Relaxed structures: GaP0.625Sb0.375/GaAs on GaP0.625Sb0.375(110)

Each layer is strained to the substrate's lattice, and an alloy is one quasirandom cell.

Bulk GaP0.625Sb0.375, strained in its (110) plane (GaP0.625Sb0.375), relaxed in r2SCAN+rVV10:
{"group": "Pm", "cell": {"a": 8.044, "b": 8.039, "c": 11.376, "beta": 90.0}, "sites": [["Ga", "1a", 0.0008, 0, 0.0266], ["Ga", "1a", 0.0186, 0, 0.5056], ["Ga", "1a", 0.476, 0, 0.4865], ["Ga", "1a", 0.4993, 0, 0.0201], ["Ga", "1b", 0.0031, 0.5, 0.4933], ["Ga", "1b", 0.015, 0.5, 0.0129], ["Ga", "1b", 0.4805, 0.5, 0.0074], ["Ga", "1b", 0.5013, 0.5, 0.4732], ["Ga", "2c", 0.2342, 0.27, 0.754], ["Ga", "2c", 0.2464, 0.2518, 0.2524], ["Ga", "2c", 0.7516, 0.2678, 0.2417], ["Ga", "2c", 0.7707, 0.25, 0.7383], ["P", "1a", 0.2413, 0, 0.3674], ["P", "1b", 0.242, 0.5, 0.883], ["P", "1b", 0.2463, 0.5, 0.3683], ["P", "1b", 0.7563, 0.5, 0.368], ["P", "2c", 0.0041, 0.2558, 0.1321], ["P", "2c", 0.0094, 0.2556, 0.6183], ["P", "2c", 0.4943, 0.2556, 0.1315], ["Sb", "1a", 0.2445, 0, 0.8812], ["Sb", "1a", 0.7529, 0, 0.3707], ["Sb", "1a", 0.7562, 0, 0.881], ["Sb", "1b", 0.7533, 0.5, 0.8799], ["Sb", "2c", 0.4956, 0.2562, 0.6194]]}

Bulk GaAs, strained in its (110) plane (GaAs), relaxed in r2SCAN+rVV10:
{"group": "Imm2", "cell": {"a": 3.982, "b": 4.022, "c": 5.688}, "sites": [["As", "2b", 0, 0.5, 0.4993], ["Ga", "2a", 0, 0, 0.2507]]}

A superlattice of the two layers (32 As, 64 Ga, 20 P and 12 Sb atoms), relaxed in r2SCAN:
128
Lattice="8.0441 0 0 0 11.376 0 0 0 32.0056" pbc="T T T"
Ga 4.024 5.5 0.864
Ga 0.123 0.091 1.048
P 1.997 4.231 1.002
P 6.055 4.228 0.953
P 1.975 10.002 0.969
Sb 6.044 9.978 0.998
Ga 3.873 0.051 1.126
Ga 0.01 5.607 1.057
Ga 6.035 2.766 2.824
Ga 1.881 8.571 2.836
Sb 3.984 7.049 2.921
P 0.036 1.518 2.954
P 3.975 1.511 3.014
Ga 1.995 2.895 2.994
P 0.081 7.025 3.004
Ga 6.204 8.379 3.012
Ga 4.015 0.235 5.043
Ga 0.003 0.322 5.014
P 1.943 4.181 5.027
Sb 6.065 4.216 4.996
Ga 3.834 5.529 4.983
Ga 0.156 5.752 5.042
Sb 1.96 10.036 4.999
Sb 6.085 10.031 5.009
Ga 1.986 2.871 7.045
Sb 3.989 7.053 7.049
Ga 6.201 8.414 7.03
P 0.033 1.507 7.076
P 3.979 1.499 7.083
P 0.074 7.044 7.078
Ga 6.047 2.755 7.155
Ga 1.884 8.583 7.17
Ga 0.118 0.143 9.032
Ga 3.865 0.085 9.032
P 1.981 4.205 9.028
P 6.079 4.2 9.018
Ga 4.03 5.404 9.03
Ga 0.021 5.619 9.03
P 1.949 10.043 9.023
Sb 6.056 10.003 9.062
Ga 6.047 2.756 10.878
Ga 1.885 8.577 10.873
P 0.037 1.518 10.98
P 3.976 1.507 10.975
Ga 1.987 2.888 11.019
P 0.077 7.035 10.991
Sb 3.983 7.038 11.023
Ga 6.198 8.391 11.083
Ga 4.019 0.223 13.003
Ga 0.002 0.316 13.029
Sb 6.065 4.211 13.038
Ga 0.138 5.76 13.039
Sb 1.961 10.035 13.032
P 1.94 4.183 13.054
Ga 3.842 5.527 13.102
Sb 6.086 10.034 13.084
P 4.003 1.466 15.045
Ga 1.998 2.829 15.046
P 0.015 1.474 15.105
P 0.041 7.075 15.064
Sb 4.011 7.083 15.147
Ga 6.038 2.738 15.182
Ga 1.881 8.546 15.174
Ga 6.193 8.496 15.166
Ga 4.015 0.022 16.962
Ga 0.006 0.055 17.031
Ga 0.009 5.688 17.016
As 1.994 4.229 17.073
As 6.059 4.231 17.124
As 1.989 10 17.113
As 6.057 9.989 17.087
Ga 4.023 5.579 17.228
As 4.028 1.412 19.018
As 8.041 7.116 19.027
As 8.041 1.411 19.078
Ga 2.001 2.814 19.069
Ga 6.045 2.826 19.111
As 4.026 7.118 19.12
Ga 2.009 8.534 19.086
Ga 6.036 8.549 19.077
As 2.015 4.268 21.049
Ga 0.001 5.684 21.036
Ga 4.021 11.371 21.036
As 6.029 4.272 21.084
Ga 4.021 5.691 21.097
As 2.014 9.949 21.082
As 6.031 9.954 21.072
Ga 0.002 11.356 21.065
As 0.002 1.424 23.05
As 4.021 1.424 23.041
Ga 2.01 2.841 23.046
As 0.002 7.104 23.045
Ga 6.035 2.838 23.068
As 4.02 7.11 23.08
Ga 2.01 8.523 23.073
Ga 6.033 8.519 23.052
Ga 0.001 5.677 25.048
Ga 4.02 5.671 25.049
As 6.035 9.961 25.025
Ga 0 11.374 25.044
Ga 4.021 11.373 25.044
As 2.01 4.255 25.051
As 6.033 4.26 25.062
As 2.008 9.96 25.058
As 8.04 1.411 27.049
Ga 2.009 2.82 27.044
As 4.023 7.12 27.013
As 8.041 7.112 27.045
Ga 2.01 8.527 27.046
Ga 6.033 8.534 27.005
As 4.024 1.411 27.059
Ga 6.034 2.833 27.055
As 2.014 4.264 29.023
As 6.026 4.269 29.042
Ga 0.009 5.673 29.04
Ga 4.008 5.684 28.981
As 6.03 9.945 28.998
Ga 0.002 11.361 29.048
Ga 4.019 -0.001 29.078
As 2.013 9.947 29.05
Ga 6.028 8.439 30.921
As 0.021 1.452 31.021
Ga 6.043 2.847 31.046
Ga 2.002 2.88 31.048
As 3.994 7.066 30.98
As 4 1.445 31.087
As 0.021 7.072 31.065
Ga 2.007 8.553 31.067
